Relaxed structures: amorphous Si57Ca22Al21 oxynitride with 21% N

A learned potential made each cell by melting and quenching, and DFT then relaxed it at 0 K.

A cell of the glass, with its volume free (Al9Ca9N13O49Si23), relaxed in r2SCAN+rVV10:
103
Lattice="11.0005 0 0 0 11.0005 0 0 0 11.0005" pbc="T T T"
N 0.242 0.629 0.565
O 10.469 8.953 0.616
N 3.986 10.389 0.69
Si 9.911 10.483 0.651
O 2.557 3.323 0.765
O 1.992 8.388 0.849
N 0.812 5.544 0.858
O 3.612 5.659 0.924
Si 3.569 8.713 0.917
N 4.784 1.909 1.046
Ca 9.441 4.889 1.149
Al 6.376 2.861 1.332
O 9.954 2.781 1.401
Si 2.253 4.862 1.371
O 6.351 6.887 1.421
O 6.699 10.718 1.457
Si 5.005 0.307 1.66
Al 5.072 5.794 1.788
Si 10.62 1.44 2.007
N 9.441 0.117 2.184
O 6.131 4.36 2.2
O 4.08 8.128 2.328
O 7.376 1.978 2.405
Ca 0.605 7.505 2.464
Si 7.884 0.48 2.663
Ca 2.809 2.323 2.889
O 9.839 6.145 2.902
O 2.303 4.608 2.963
O 4.824 0.16 3.251
N 0.631 1.454 3.344
O 5.065 6.004 3.59
Al 5.047 7.797 3.735
Al 6.473 4.948 3.841
O 7.62 0.022 4.15
O 6.351 8.832 4.057
Si 9.395 5.997 4.399
O 7.757 5.942 4.543
O 1.783 7.436 4.51
O 0.981 9.907 4.58
Al 5.974 10.574 4.57
Si 0.709 0.534 4.721
Ca 3.022 5.513 4.834
N 3.861 3.092 4.917
O 6.54 3.625 4.945
O 9.963 4.665 5.193
O 9.926 7.277 5.262
O 2.194 0.985 5.404
O 4.497 7.492 5.421
Si 5.354 2.663 5.5
Si 1.562 8.674 5.484
O 5.768 1.132 5.573
O 1.391 3.55 5.62
Si 2.61 2.494 5.832
Ca 7.55 7.934 5.929
O 10.762 0.705 6.045
O 5.629 9.797 6.249
Si 0.132 4.312 6.301
O 2.93 9.215 6.338
Si 4.493 8.665 6.532
Ca 8.082 3.55 6.697
O 0.558 8.455 6.785
N 0.79 5.788 6.936
Si 10.551 7.135 6.871
O 5.43 3.036 7.17
O 10.353 3.283 7.25
O 3.356 4.715 7.339
O 2.947 2.238 7.441
Al 10.158 1.509 7.461
Ca 2.113 10.941 7.629
Ca 6.245 0.574 7.75
N 9.123 6.928 7.676
O 8.443 1.555 7.825
O 5.138 7.992 7.873
Si 4.035 3.351 8.011
Si 2.144 5.618 8.05
O 7.572 4.567 8.533
O 3.031 6.864 8.555
O 4.055 10.659 8.575
O 0.249 1.239 8.853
Al 8.79 5.787 9.037
Si 4.511 7.223 9.198
O 1.656 4.767 9.328
N 4.518 3.34 9.608
O 0.518 7.134 9.648
Al 6.233 4.377 9.682
O 1.346 10.084 9.673
O 10.115 4.839 9.83
N 5.687 6.183 9.861
Si 4.489 10.117 10.015
O 6.047 10.767 9.952
Si 1.106 0.656 10.153
O 2.571 1.415 10.164
Ca 9.093 2.261 10.166
Si 0.527 5.596 10.218
N 4.253 8.44 10.338
Al 0.836 8.609 10.529
N 8.717 10.884 10.532
O 8.224 6.282 10.651
O 7.134 8.614 10.682
Si 3.638 2.494 10.838
O 7.134 3.396 10.865
Si 6.823 7.04 10.897
Si 7.277 10.195 10.87

A cell of the glass, with its volume free (Al8Ca9N12O47Si22), relaxed in r2SCAN+rVV10:
98
Lattice="10.9471 0 0 0 10.9471 0 0 0 10.9471" pbc="T T T"
Al 6.063 1.07 0.155
O 4.532 5.142 0.277
Si 9.021 7.234 0.37
O 3.036 3.215 0.478
O 4.372 0.475 0.644
N 9.576 1.174 0.773
O 1.514 6.533 0.767
O 9.043 3.893 1.016
O 10.293 8.021 1.039
O 1.977 0.999 1.084
Si 8.202 0.213 1.168
Al 4.788 3.602 1.178
O 8.073 6.523 1.434
N 6.938 1.142 1.839
Si 9.707 2.555 1.785
Si 0.552 7.309 1.867
O 5.341 7.417 1.914
Si 3.403 1.03 1.97
Ca 0.236 10.448 1.955
Ca 1.816 4.419 2.072
O 8.69 9.93 2.083
O 5.921 4.65 2.222
O 1.352 8.511 2.524
N 4.123 2.423 2.631
N 0.249 2.816 2.552
Ca 3.557 8.503 2.684
Si 5.391 6.081 2.791
O 0.035 6.096 2.852
O 3.14 10.768 2.999
Ca 8.181 4.979 3.076
N 8.83 2.454 3.314
O 3.818 5.928 3.286
Si 7.344 1.576 3.449
Al 8.551 9.869 3.858
Si 10.403 2.803 4.046
O 6.371 6.285 4.09
O 10.258 10.417 4.062
Si 4.657 2.411 4.312
O 6.339 2.586 4.272
O 7.512 0.238 4.37
N 1.757 4.817 4.44
Si 0.319 5.619 4.501
O 8.035 8.377 4.54
O 10.142 4.323 4.683
Si 3.297 5.222 4.732
O 3.825 9.023 4.849
Al 3.279 10.722 4.826
O 4.325 3.943 4.966
O 10.899 1.769 5.219
Si 7.208 7.196 5.234
Si 0.077 0.133 5.331
N 4.317 1.143 5.323
O 1.6 10.562 5.447
N 10.873 6.871 5.524
N 8.095 5.93 5.939
O 3.754 6.26 5.898
Al 4.329 7.931 6.08
O 6.034 7.653 6.257
Ca 5.729 5.006 6.544
Si 9.581 6.473 6.517
O 10.304 10.394 6.648
Ca 6.285 1.042 6.761
O 8.56 1.398 6.865
Ca 0.94 8.537 6.945
Ca 8.813 3.544 7.129
O 3.627 8.566 7.546
Si 9.147 0.133 7.641
O 6.602 3.214 7.697
O 10.142 5.333 7.695
O 9.518 7.62 7.751
O 7.86 10.132 7.984
O 4.806 4.81 8.695
Si 10.311 6.58 8.819
O 9.986 0.476 8.97
N 0.788 7.412 9.066
Si 4.102 8.487 9.09
O 5.371 0.573 9.328
Al 6.121 3.721 9.29
O 5.712 8.598 9.364
O 9.128 3.218 9.464
Al 7.279 9.442 9.469
O 2.778 1.357 9.558
O 2.212 5.072 9.705
Si 3.808 5.395 9.812
O 3.337 9.746 9.817
Si 3.915 0.287 9.927
N 3.535 7.111 9.873
Al 10.053 1.807 10.031
O 7.248 4.867 10.039
Si 1.846 6.665 10.069
N 9.646 5.975 10.274
O 0.599 2.616 10.375
Si 8.786 4.494 10.434
O 8.143 8.216 10.375
O 7.372 10.765 10.718
Si 2.039 2.144 10.788
O 5.74 2.779 10.773
Ca 6.212 6.804 10.945

A cell of the glass, with its volume free (Al9Ca8N13O48Si23), relaxed in r2SCAN+rVV10:
101
Lattice="10.7107 0 0 0 10.7107 0 0 0 10.7107" pbc="T T T"
Si 7.64 4.099 0.546
Si 9.484 8.743 0.499
O 0.045 9.751 0.651
O 3.631 4.442 0.936
O 8.608 2.865 1
O 4.498 10.627 0.997
O 9.933 5.497 1.489
Si 1.661 2.485 1.594
Ca 6.143 7.037 1.59
O 8.581 8.279 1.801
N 0.262 1.545 1.933
Ca 5.121 2.982 1.879
O 7.058 4.771 1.975
Si 0.577 10.569 2.033
O 3.093 1.736 2.061
O 2.021 6.32 2.095
Si 3.504 0.11 2.271
Si 2.898 4.971 2.29
N 2.076 9.985 2.366
Al 9.432 2.58 2.525
O 4.365 8.051 2.497
N 1.617 3.843 2.654
Al 0.382 5.815 2.731
O 10.119 10.054 3.053
O 10.621 7.471 3.2
O 4.105 4.943 3.371
Si 9.062 7.875 3.364
O 7.762 2.587 3.494
Al 7.927 4.678 3.649
O 6.647 8.504 3.64
N 9.809 4.012 3.658
Ca 2.229 7.981 3.672
Si 5.088 8.855 3.682
N 4.53 10.524 3.704
O 8.351 6.505 3.918
O 4.861 2.448 4.138
Si 0.711 3.922 4.188
O 1.042 5.495 4.498
Si 9.952 10.264 4.648
Si 5.145 0.995 4.8
O 9.298 1.035 4.758
Al 4.782 4.123 4.778
O 9.069 8.837 4.819
Si 7.909 1.888 4.989
N 6.5 4.743 4.986
O 4.488 8.065 5.083
N 6.736 0.764 5.312
N 1.271 2.921 5.438
N 0.677 10.55 5.522
Ca 7.029 7.619 5.72
O 1.146 8.034 5.735
Ca 10.262 6.539 5.874
Si 0.859 1.416 6.134
O 3.759 3.94 6.182
N 8.142 2.994 6.335
O 4.576 0.963 6.402
Si 7.239 4.479 6.47
Si 1.326 9.336 6.625
Si 4.319 8.559 6.651
Si 2.455 3.239 6.753
N 3.015 9.606 6.81
O 8.028 5.858 6.922
O 5.704 9.352 6.947
Al 6.427 0.342 7.105
O 10.321 1.594 7.155
N 2.183 1.568 7.26
Si 3.416 0.429 7.454
O 10.075 4.264 7.452
Si 9.32 2.807 7.566
O 4.326 7.209 7.582
O 0.578 6.537 7.839
O 6.415 4.45 7.945
O 7.882 10.338 7.886
O 1.82 4.083 8.041
O 0.755 9.6 8.133
O 6.286 1.605 8.345
Si 0.515 5.033 8.288
O 7.616 7.712 8.473
Al 7.188 6.01 8.759
Al 5.667 3.117 8.885
O 3.771 0.274 9
Si 7.49 9.211 8.965
O 9.145 2.397 9.097
O 4.011 3.237 9.06
Si 4.223 6.899 9.22
Ca 0.603 1.098 9.258
O 2.978 5.909 9.533
Ca 1.426 7.864 9.466
O 5.666 6.405 9.772
O 6.178 9.638 9.807
O 0.267 5.03 9.892
O 3.724 8.316 9.901
Al 2.902 4.129 9.989
Ca 7.653 1.167 10.06
Al 4.499 9.893 10.138
N 8.201 5.32 10.19
O 8.575 9.579 10.192
O 10.054 7.415 10.452
O 6.392 3.251 10.567
O 1.755 2.829 10.699
Si 9.751 5.782 10.664

A cell of the glass, with its volume free (Al8Ca9N12O47Si22), relaxed in r2SCAN+rVV10:
98
Lattice="10.8342 0 0 0 10.8342 0 0 0 10.8342" pbc="T T T"
Ca 8.483 2.149 0.117
O 10.744 2.235 0.395
O 1.798 9.357 0.513
O 8.896 10.746 0.767
Si 1.307 1.618 0.862
Al 0.365 4.005 0.922
O 5.843 6.099 1.094
Si 7.23 5.268 1.2
Ca 2.092 7.072 1.217
O 0.354 5.859 1.326
O 8.442 6.33 1.36
O 4.448 1.984 1.541
O 1.821 3.023 1.611
Al 4.673 9.202 1.575
O 0.979 0.483 2.035
O 9.743 4.123 2.005
Si 9.773 5.761 2.107
O 4.088 7.678 2.148
Si 1.838 9.932 2.053
O 6.189 9.652 2.199
O 7.862 1.922 2.274
Al 3.38 3.4 2.333
Si 4.835 6.246 2.39
O 3.418 10.369 2.436
O 7.02 4.382 2.56
N 3.715 5.076 2.649
Ca 9.444 0.42 2.832
O 1.351 8.77 2.986
Al 4.194 1.031 3.091
Si 7.5 3.044 3.329
O 9.798 6.617 3.459
O 3.36 2.391 3.824
O 5.75 6.38 3.762
Al 6.488 9.875 3.857
O 5.199 0.298 4.33
O 10.738 1.772 4.365
O 6.228 2.605 4.36
O 8.577 3.311 4.511
N 7.741 0.139 4.635
O 9.704 9.015 4.765
Si 9.531 7.374 4.851
Ca 4.415 4.643 5.02
O 5.858 8.666 4.984
Si 6.323 7.105 5.099
Si 6.473 1.166 5.204
Ca 1.246 8.894 5.186
Si 9.677 2.477 5.355
Ca 1.739 2.459 5.481
N 8.027 6.935 5.505
O 2.139 4.828 5.615
O 0.041 6.866 5.689
Al 9.039 10.383 5.931
O 2.35 0.12 6.065
O 10.424 3.724 6.178
Si 1.334 6.005 6.366
Ca 4.438 10.137 6.423
N 5.794 6.225 6.458
N 9.278 1.336 6.56
O 2.305 7.292 6.704
N 5.954 1.008 6.769
Si 7.455 6.265 7.017
O 0.161 9.843 6.954
O 8.18 9.502 7.13
Si 1.458 10.735 7.443
Si 9.955 4.409 7.614
N 8.36 5.007 7.702
O 4.619 3.042 7.763
O 0.838 1.369 7.887
N 0.491 5.496 7.858
Si 10.017 1.568 8.058
O 5.602 9.139 8.139
Si 5.792 1.896 8.151
Si 7.25 8.878 8.197
Ca 4.144 7.138 8.251
O 7.466 7.301 8.331
O 3.062 4.984 8.452
Ca 0.516 8.126 8.513
O 9.892 3.113 8.64
N 2.362 9.873 8.583
O 7.072 2.677 8.763
Si 4.34 4.133 8.932
Al 7.231 4.387 9.048
O 5.595 5.132 9.053
O 9.375 0.612 9.208
Si 1.61 5.388 9.178
N 5.177 1.065 9.572
O 2.027 6.852 9.742
O 7.383 9.726 9.66
Al 5.586 10.138 9.676
O 9.853 8.838 9.829
O 1.149 4.319 10.225
Si 2.772 10.112 10.186
Si 9.026 10.116 10.164
O 4.011 3.378 10.333
N 2.581 0.98 10.727
Si 4.112 1.787 10.704
N 4.285 9.442 10.663
O 7.591 4.341 10.76

A cell of the glass, with its volume free (Al8Ca9N14O48Si24), relaxed in r2SCAN+rVV10:
103
Lattice="11.0643 0 0 0 11.0643 0 0 0 11.0643" pbc="T T T"
Al 10.876 4.283 0.115
Si 3.692 9.58 0.125
Si 8.938 9.824 0.265
O 8.843 0.436 0.503
O 9.965 5.687 0.532
O 3.693 8.142 0.869
Si 3.135 6.645 1.145
Ca 11.006 7.5 1.106
O 4.015 10.756 1.241
O 0.595 3.276 1.461
O 6.551 6.941 1.477
Ca 1.647 0.699 1.631
Al 7.181 8.557 1.601
N 9.04 9.079 1.792
O 4.265 5.713 1.913
O 6.717 4.388 1.98
O 1.801 6.604 2.02
O 6.387 9.959 2.303
Si 5.863 5.724 2.353
Si 5 10.716 2.576
O 9.128 2.992 2.742
Ca 2.255 4.455 2.721
Si 10.745 2.815 2.825
O 5.372 1.175 2.928
Ca 7.954 0.88 2.992
O 10.908 1.184 3.02
Al 7.774 3.993 3.368
Si 9.198 8.898 3.447
O 10.575 7.997 3.624
O 4.149 9.886 3.666
O 7.91 7.931 3.821
O 1.698 10.793 3.809
O 0.48 3.653 3.929
N 6.025 5.891 4.013
O 8.659 5.384 4.089
O 3.629 3.239 4.244
Al 5.148 2.294 4.305
N 9.172 10.331 4.41
N 2.064 8.233 4.478
Si 2.771 9.776 4.501
Al 0.054 0.093 4.557
N 6.928 2.828 4.577
Si 7.537 6.492 4.576
O 2.461 5.564 4.67
Si 0.431 8.084 5.021
Si 3.003 7.005 5.077
Ca 10.485 4.779 5.456
O 4.744 1.209 5.586
Al 2.833 4.081 5.591
Al 5.438 5.95 5.796
N 0.085 9.516 5.816
N 4.338 7.382 5.863
O 0.085 1.147 5.956
O 0.205 6.819 5.981
Si 9.488 9.737 6.034
O 3.156 10.16 6.058
Si 7.465 2.879 6.212
N 7.155 6.478 6.216
O 8.999 3.364 6.423
Si 3.722 0.545 6.568
O 4.192 4.743 6.579
O 8.816 8.38 6.627
O 1.42 4.102 6.691
O 2.451 1.463 6.904
O 6.544 3.908 7.137
N 7.18 1.44 7.164
Si 0.9 1.075 7.331
O 9.231 10.702 7.29
Si 7.708 7.418 7.497
Ca 4.136 8.471 7.797
O 4.55 0.201 7.928
Ca 10.715 7.739 8.047
Si 8.222 0.515 8.131
Si 3.761 5.084 8.181
Si 5.912 1.039 8.302
O 0.54 2.35 8.337
Si 1.422 3.729 8.301
N 2.792 6.436 8.334
N 6.474 8.231 8.322
O 0.906 10.819 8.287
O 8.773 6.636 8.506
Ca 9.393 3.819 8.582
O 3.011 3.686 8.661
Si 6.227 3.871 8.746
O 5.175 5.098 8.982
O 9.256 1.32 9.103
O 5.519 2.415 9.071
N 6.929 10.96 9.082
N 0.666 4.754 9.469
O 7.506 4.162 9.632
Si 1.758 6.174 9.646
Si 6.503 9.356 9.553
O 0.874 7.479 9.993
O 4.838 9.485 10.043
Al 0.683 10.442 9.953
O 10.259 9.54 10.391
Si 9.797 1.432 10.637
Ca 7.913 6.11 10.663
O 9.737 3.006 10.819
O 2.187 10.038 10.783
O 0.251 0.848 10.868
O 2.772 5.764 10.901
N 7.518 8.998 10.871

A cell of the glass, with its volume free (Al8Ca9N12O47Si22), relaxed in r2SCAN+rVV10:
98
Lattice="10.8371 0 0 0 10.8371 0 0 0 10.8371" pbc="T T T"
O 6.177 6.358 0.046
O 10.728 7.243 0.007
Ca 2.748 1.101 0.059
O 6.363 1.555 0.112
Si 9.003 6.937 0.182
N 9.169 1.084 0.422
O 2.958 8.307 0.501
N 9.16 5.276 0.589
O 0.867 4.55 0.954
Si 7.7 1.522 1.113
Al 9.02 10.178 1.086
Si 7.713 4.487 1.198
O 4.309 3.875 1.283
N 8.256 7.845 1.401
Al 6.483 7.108 1.576
Ca 1.483 6.705 1.683
O 3.684 10.497 1.736
Si 3.741 8.909 1.792
O 7.55 0.119 1.968
O 5.183 8.18 2.034
O 2.231 2.28 2.086
N 7.882 2.98 2.087
Si 1.262 3.532 2.243
O 7.012 5.511 2.284
O 10.614 3.035 2.595
O 9.831 9.563 2.599
Si 9.097 8.08 2.841
Al 3.894 4.34 2.888
O 2.766 8.237 3.013
Si 9.137 3.121 3.217
N 2.027 4.705 3.303
Ca 3.66 0.971 3.498
N 10.298 7.098 3.532
O 4.606 5.801 3.584
O 7.742 8.208 3.832
O 4.412 3.131 4.11
Al 3.716 7.201 4.093
Ca 7.701 0.207 4.224
N 9.025 4.461 4.285
O 9.16 1.953 4.357
Ca 0.513 9.391 4.401
O 5.525 10.641 4.431
Ca 6.686 5.279 4.564
Si 9.804 5.928 4.655
O 1.868 0.375 4.76
Si 1.854 5.147 4.962
O 2.464 6.636 5.248
O 4.569 8.182 5.187
Si 8.076 8.246 5.443
O 0.278 5.24 5.492
O 9.172 9.428 5.516
Al 9.828 3.18 5.559
Si 5.305 9.578 5.597
Si 4.193 3.382 5.706
O 8.649 6.709 5.686
O 2.718 4.107 5.946
Si 1.193 0.949 6.102
O 0.503 2.43 6.065
O 6.738 8.833 6.131
O 5.373 4.352 6.25
O 8.006 0.937 6.484
O 4.352 1.996 6.492
O 0.12 10.671 6.55
N 4.451 10.125 6.933
O 8.92 3.424 6.985
Al 9.261 10.606 6.957
Ca 3.521 7.929 7.21
O 2.241 1.069 7.359
Si 3.863 0.763 7.494
Si 8.19 2.133 7.613
Al 5.901 4.23 7.951
O 6.572 5.795 8.141
O 8.351 9.606 8.069
N 6.8 2.598 8.358
Ca 1.298 3.019 8.399
O 10.477 7.988 8.374
O 9.344 1.252 8.482
Ca 5.946 10.074 8.815
O 2.108 7.38 8.964
O 4.247 0.791 9.056
N 5.06 7.872 9.057
Si 9.122 8.658 9.087
O 0.3 5.39 9.292
Si 0.569 7.029 9.304
N 4.887 3.828 9.447
Si 6.439 6.857 9.351
N 8.146 7.374 9.578
O 0.779 1.018 9.81
Si 6.189 2.842 9.913
O 10.227 3.169 9.924
Si 10.118 1.495 9.967
Al 3.618 7.31 10.068
O 2.486 3.251 10.176
O 9.534 9.486 10.399
Si 3.718 4.205 10.613
Si 10.525 4.573 10.64
O 7.181 3.894 10.66
O 3.228 5.76 10.751
